Relaxed point defects in In2GeCdN4 (I-4)

Each is one defect in a periodic cell, named by the atoms that it adds and removes. Nearby atoms may have rearranged, and its site needn't be the most stable one. Unless it was free, the lattice is the bulk crystal's, which may come from another functional.

Ge in place of one In atom (Cd8Ge9In15N32, charge +1), relaxed in r2SCAN:
64
Lattice="-9.6695 0 0 0 -9.6695 0 -4.8347 -4.8347 9.7993" pbc="T T T"
In -9.677 -9.658 0.039
Ge -2.385 -7.292 0.04
Ge -7.286 -7.207 0.041
In -9.665 -4.844 0.043
Ge -7.254 -2.414 0.005
Ge -2.414 -2.416 0.005
N -3.554 -8.3 1.096
N -6.122 -6.194 1.099
N -8.382 -3.455 1.098
N -3.546 -3.468 1.089
N -6.125 -1.358 1.089
N -1.292 -1.369 1.1
N -8.496 -8.174 1.246
N -1.18 -6.326 1.249
Cd -7.253 -9.663 2.44
Cd -2.418 -9.661 2.448
Ge -9.669 -7.249 2.447
In -4.836 -7.247 2.447
Cd -7.256 -4.829 2.449
Cd -2.417 -4.832 2.441
In -9.671 -2.414 2.448
In -4.834 -2.413 2.448
N -10.593 -8.429 3.646
N -8.744 -6.071 3.646
N -8.615 -10.797 3.795
N -3.779 -10.79 3.805
N -5.877 -8.541 3.794
N -3.791 -5.957 3.795
N -10.723 -3.702 3.795
N -5.889 -3.707 3.804
In -7.261 -7.255 4.849
In -2.407 -7.244 4.85
In -2.413 -12.08 4.892
Ge -4.833 -9.664 4.891
Ge -9.627 -9.635 4.856
Ge -9.709 -4.866 4.855
Ge -4.835 -4.835 4.891
In -7.256 -2.42 4.892
N -10.789 -10.66 5.944
N -8.552 -3.837 5.945
N -5.97 -10.706 5.979
N -8.529 -8.601 5.972
N -3.681 -8.608 5.958
N -10.813 -5.894 5.972
N -5.99 -5.887 5.958
N -3.703 -3.789 5.981
Cd -9.669 -12.082 7.344
Cd -4.837 -12.082 7.336
In -12.091 -9.659 7.346
In -7.245 -9.662 7.348
Cd -4.835 -7.247 7.345
In -12.095 -4.833 7.35
In -7.249 -4.839 7.346
Cd -9.671 -7.247 7.352
N -11.092 -13.196 8.749
N -6.188 -13.222 8.72
N -8.247 -10.968 8.745
N -13.154 -10.945 8.72
N -11.046 -8.38 8.712
N -6.194 -8.402 8.736
N -13.144 -6.097 8.735
N -8.293 -6.119 8.711
In -9.674 -14.497 9.793
In -9.665 -9.671 9.794

In in place of one N atom (Cd8Ge8In17N31, charge +2), loosely relaxed in r2SCAN:
64
Lattice="-9.6695 0 0 0 -9.6695 0 -4.8347 -4.8347 9.7993" pbc="T T T"
In -9.629 -4.867 0.006
In -4.872 -9.561 0.072
Ge -7.313 -2.46 0.085
Ge -2.37 -2.439 0.051
N -3.528 -8.217 0.997
N -8.378 -8.315 1.072
N -6.135 -6.228 1.082
N -1.273 -6.198 1.063
N -3.57 -3.483 1.064
N -6.127 -1.384 1.079
N -1.251 -1.399 1.116
N -8.368 -3.537 1.177
Cd -2.557 -9.739 2.298
In -9.711 -7.318 2.389
In -4.747 -7.211 2.362
Cd -2.426 -4.867 2.402
In -9.693 -2.493 2.448
In -4.872 -2.461 2.425
Cd -7.295 -9.681 2.451
Cd -7.231 -4.911 2.494
N -10.925 -8.585 3.615
N -5.76 -8.606 3.687
N -3.793 -10.88 3.782
N -8.693 -10.834 3.779
N -3.815 -5.937 3.821
N -10.681 -3.839 3.804
N -5.905 -3.706 3.841
N -8.593 -6.223 3.979
Ge -9.935 -9.797 4.716
In -2.502 -7.3 4.843
In -6.606 -7.058 4.797
In -2.411 -2.507 4.825
In -7.297 -12.074 4.904
Ge -4.802 -9.738 4.867
Ge -9.634 -4.883 4.929
Ge -4.746 -4.722 4.922
In -9.035 -7.745 5.714
N -10.895 -10.817 5.937
N -6.022 -10.675 5.955
N -3.734 -8.654 5.974
N -10.703 -6.076 6.014
N -8.533 -3.829 5.989
N -3.602 -3.768 6.021
N -5.761 -5.727 6.118
Cd -9.661 -12.079 7.323
Cd -4.839 -12.059 7.31
In -12.116 -9.722 7.309
In -7.184 -9.502 7.33
Cd -4.774 -7.279 7.412
In -12.073 -4.88 7.371
In -7.232 -4.821 7.368
Cd -9.863 -7.013 8.064
N -8.257 -10.902 8.606
N -11.041 -13.21 8.679
N -6.167 -13.199 8.68
N -13.136 -10.975 8.693
N -11.153 -8.493 8.779
N -6.134 -8.367 8.781
N -13.111 -6.142 8.759
N -8.205 -6.005 8.851
Ge -7.207 -12.042 9.715
Ge -12.102 -12.101 9.776
In -9.657 -9.736 9.781
In -4.847 -4.839 9.796

In in place of one N atom (Cd8Ge8In17N31, charge +4), relaxed in r2SCAN:
64
Lattice="-9.6695 0 0 0 -9.6695 0 -4.8347 -4.8347 9.7993" pbc="T T T"
In -4.822 -4.879 0.011
In -4.843 -9.595 0.086
Ge -7.291 -2.45 0.059
Ge -2.392 -2.416 0.054
N -8.374 -8.325 1.064
N -3.478 -8.269 1.071
N -6.132 -6.23 1.083
N -1.281 -6.187 1.072
N -8.378 -3.543 1.111
N -3.561 -3.466 1.08
N -6.119 -1.393 1.085
N -1.254 -1.371 1.125
In -9.65 -7.255 2.337
In -4.758 -7.227 2.349
Cd -7.262 -9.674 2.415
Cd -2.475 -9.703 2.391
Cd -7.201 -4.846 2.437
Cd -2.43 -4.849 2.414
In -9.686 -2.53 2.388
In -4.843 -2.431 2.439
N -5.785 -8.597 3.703
N -8.614 -10.882 3.752
N -3.763 -10.831 3.81
N -3.836 -5.937 3.803
N -10.71 -3.759 3.806
N -5.877 -3.705 3.832
N -10.665 -8.514 3.895
N -8.613 -6.11 3.919
Ge -9.953 -10.079 4.643
In -6.696 -7.016 4.686
Ge -4.818 -9.712 4.884
In -2.588 -7.245 4.907
Ge -9.653 -4.802 4.911
Ge -4.77 -4.751 4.929
In -7.248 -2.451 4.919
In -2.466 -2.52 4.871
In -9.223 -7.669 5.459
N -10.856 -10.829 6.007
N -6.035 -10.671 5.957
N -3.736 -8.658 5.995
N -10.72 -6.024 5.974
N -8.528 -3.811 5.995
N -3.639 -3.801 6.046
N -5.836 -5.78 6.082
Cd -4.847 -12.069 7.328
In -12.124 -9.703 7.345
Cd -9.641 -12.132 7.384
In -7.212 -9.631 7.379
Cd -4.803 -7.27 7.407
In -12.068 -4.873 7.399
In -7.236 -4.815 7.373
Cd -9.809 -7.061 7.966
N -11.026 -13.233 8.715
N -6.171 -13.205 8.691
N -13.135 -10.987 8.69
N -8.284 -10.945 8.674
N -6.204 -8.358 8.731
N -13.115 -6.154 8.74
N -11.122 -8.481 8.771
N -8.214 -6.015 8.825
Ge -12.092 -12.104 9.778
Ge -7.203 -12.071 9.754
In -4.821 -9.697 9.762
In -4.833 -4.847 9.777

In in place of one N atom (Cd8Ge8In17N31, charge +1, atomic moments summing to 0.7 μB), loosely relaxed in r2SCAN:
64
Lattice="-9.6695 0 0 0 -9.6695 0 -4.8347 -4.8347 9.7993" pbc="T T T"
In -9.635 -4.867 0.013
Ge -2.372 -2.441 0.049
In -4.878 -9.56 0.079
Ge -7.317 -2.451 0.083
N -3.532 -8.225 1.01
N -8.38 -8.321 1.068
N -6.137 -6.228 1.076
N -1.279 -6.207 1.058
N -3.569 -3.486 1.065
N -6.134 -1.381 1.086
N -1.249 -1.403 1.112
N -8.371 -3.528 1.171
Cd -2.551 -9.744 2.304
In -9.707 -7.312 2.391
In -4.758 -7.208 2.368
Cd -2.42 -4.869 2.402
In -4.875 -2.464 2.424
Cd -7.293 -9.671 2.463
Cd -7.242 -4.914 2.49
In -9.686 -2.484 2.454
N -10.912 -8.596 3.617
N -5.758 -8.598 3.697
N -3.801 -10.88 3.78
N -8.683 -10.833 3.788
N -3.809 -5.937 3.821
N -10.689 -3.826 3.801
N -5.9 -3.711 3.84
N -8.602 -6.188 3.932
Ge -9.922 -9.791 4.741
In -2.492 -7.305 4.838
In -6.628 -7.047 4.81
In -2.411 -2.493 4.818
In -7.29 -12.077 4.905
Ge -4.804 -9.736 4.868
Ge -9.63 -4.88 4.909
Ge -4.736 -4.72 4.923
In -8.979 -7.733 5.723
N -10.901 -10.823 5.943
N -6.023 -10.672 5.963
N -3.73 -8.656 5.973
N -10.687 -6.081 6.002
N -8.532 -3.832 5.985
N -3.593 -3.76 6.017
N -5.741 -5.718 6.123
Cd -9.661 -12.085 7.317
Cd -4.843 -12.067 7.311
In -12.117 -9.728 7.313
In -7.216 -9.518 7.331
Cd -4.773 -7.287 7.412
In -12.067 -4.882 7.359
In -7.235 -4.83 7.359
Cd -9.873 -6.997 8.068
N -8.266 -10.917 8.613
N -11.043 -13.214 8.678
N -6.174 -13.205 8.68
N -13.143 -10.978 8.697
N -13.109 -6.14 8.75
N -11.157 -8.49 8.783
N -6.145 -8.377 8.771
N -8.202 -6.002 8.857
Ge -7.217 -12.053 9.72
Ge -12.104 -12.104 9.776
In -9.658 -9.736 9.78
In -4.846 -4.843 9.791

In in place of one Cd atom (Cd7Ge8In17N32, charge +1), loosely relaxed in r2SCAN:
64
Lattice="-9.6695 0 0 0 -9.6695 0 -4.8347 -4.8347 9.7993" pbc="T T T"
In -4.839 -9.652 -0.001
Ge -7.254 -7.251 -0.001
Ge -2.413 -7.257 0
In -0.001 -4.832 -0.001
N -8.387 -8.296 1.083
N -3.55 -8.301 1.084
N -6.123 -6.202 1.085
N -1.286 -6.207 1.085
N -8.369 -3.453 1.073
N -3.564 -3.464 1.076
N -6.109 -1.37 1.077
N -1.302 -1.38 1.075
Cd -7.254 -9.67 2.442
In -9.67 -7.252 2.446
In -4.835 -7.251 2.449
Cd -7.254 -4.832 2.45
Cd -2.418 -4.832 2.44
In -9.669 -2.417 2.449
Cd -2.416 -9.668 2.45
In -4.835 -2.417 2.451
N -8.633 -10.783 3.822
N -3.79 -10.8 3.81
N -10.717 -8.527 3.817
N -5.885 -8.542 3.81
N -8.622 -5.978 3.817
N -3.785 -5.964 3.812
N -10.706 -3.723 3.819
N -5.879 -3.705 3.809
Ge -9.685 -9.662 4.905
Ge -4.837 -9.675 4.898
In -2.436 -7.258 4.892
In -7.233 -7.248 4.891
Ge -9.653 -4.845 4.904
Ge -4.831 -4.832 4.898
In -7.257 -2.421 4.89
In -2.412 -2.417 4.889
N -10.804 -10.709 5.99
N -5.98 -10.713 5.982
N -8.583 -8.576 6.049
N -3.711 -8.626 5.989
N -10.757 -5.929 6.048
N -5.962 -5.876 5.988
N -8.54 -3.794 5.991
N -3.693 -3.79 5.983
Cd -9.671 -12.085 7.343
Cd -4.836 -12.086 7.345
In -12.103 -9.681 7.341
In -9.668 -7.253 7.348
Cd -4.836 -7.25 7.348
In -7.238 -4.823 7.34
In -7.24 -9.685 7.356
In -12.098 -4.82 7.355
N -10.992 -8.339 8.648
N -8.345 -6.168 8.648
N -11.044 -13.211 8.705
N -6.208 -13.229 8.712
N -8.294 -10.965 8.705
N -13.131 -10.948 8.711
N -6.211 -8.383 8.704
N -13.127 -6.123 8.702
In -9.665 -9.691 9.798
Ge -7.259 -7.27 9.793
Ge -12.078 -7.238 9.792
In -14.502 -4.841 9.798

In in place of one Ge atom (Cd8Ge7In17N32, charge -1), relaxed in r2SCAN:
64
Lattice="-9.6695 0 0 0 -9.6695 0 -4.8347 -4.8347 9.7993" pbc="T T T"
In -9.669 -9.671 0.032
Ge -7.259 -7.252 0.009
Ge -2.41 -2.416 0.009
N -8.389 -8.282 1.107
N -3.57 -8.279 1.061
N -6.114 -6.2 1.076
N -1.302 -6.177 1.065
N -8.369 -3.488 1.061
N -3.558 -3.465 1.075
N -6.103 -1.386 1.061
N -1.282 -1.385 1.108
Cd -7.219 -9.662 2.425
Cd -2.452 -9.674 2.422
In -9.689 -7.208 2.437
In -4.826 -7.242 2.44
Cd -7.242 -4.831 2.442
Cd -2.429 -4.832 2.442
In -9.646 -2.457 2.437
In -4.846 -2.424 2.44
N -8.478 -10.928 3.69
N -10.865 -8.405 3.687
N -3.806 -10.811 3.803
N -5.861 -8.527 3.802
N -8.616 -5.949 3.809
N -3.809 -5.946 3.802
N -10.722 -3.717 3.807
N -5.86 -3.723 3.8
In -9.671 -9.666 4.899
Ge -4.834 -9.67 4.897
In -7.22 -7.223 4.902
In -2.449 -7.218 4.894
Ge -9.669 -4.833 4.905
Ge -4.835 -4.834 4.901
In -7.222 -2.448 4.89
In -2.45 -2.448 4.903
N -5.957 -10.72 5.99
N -3.718 -8.615 5.993
N -10.815 -5.859 5.997
N -5.952 -5.859 5.997
N -8.527 -3.801 5.998
N -3.722 -3.806 5.998
N -10.937 -10.858 6.109
N -8.409 -8.474 6.111
Cd -9.665 -12.112 7.37
Cd -4.835 -12.094 7.353
In -12.131 -9.689 7.365
In -7.212 -9.647 7.363
Cd -9.675 -7.214 7.372
Cd -4.838 -7.237 7.354
In -12.096 -4.822 7.36
In -7.245 -4.841 7.361
N -11.058 -13.231 8.736
N -6.201 -13.223 8.725
N -13.161 -10.972 8.737
N -8.283 -10.952 8.692
N -11.055 -8.385 8.691
N -6.181 -8.366 8.736
N -13.136 -6.115 8.722
N -8.28 -6.101 8.738
Ge -7.252 -12.08 9.795
In -9.669 -9.669 9.763
In -4.835 -9.669 9.796
Ge -12.084 -7.259 9.792
In -9.671 -4.833 9.796
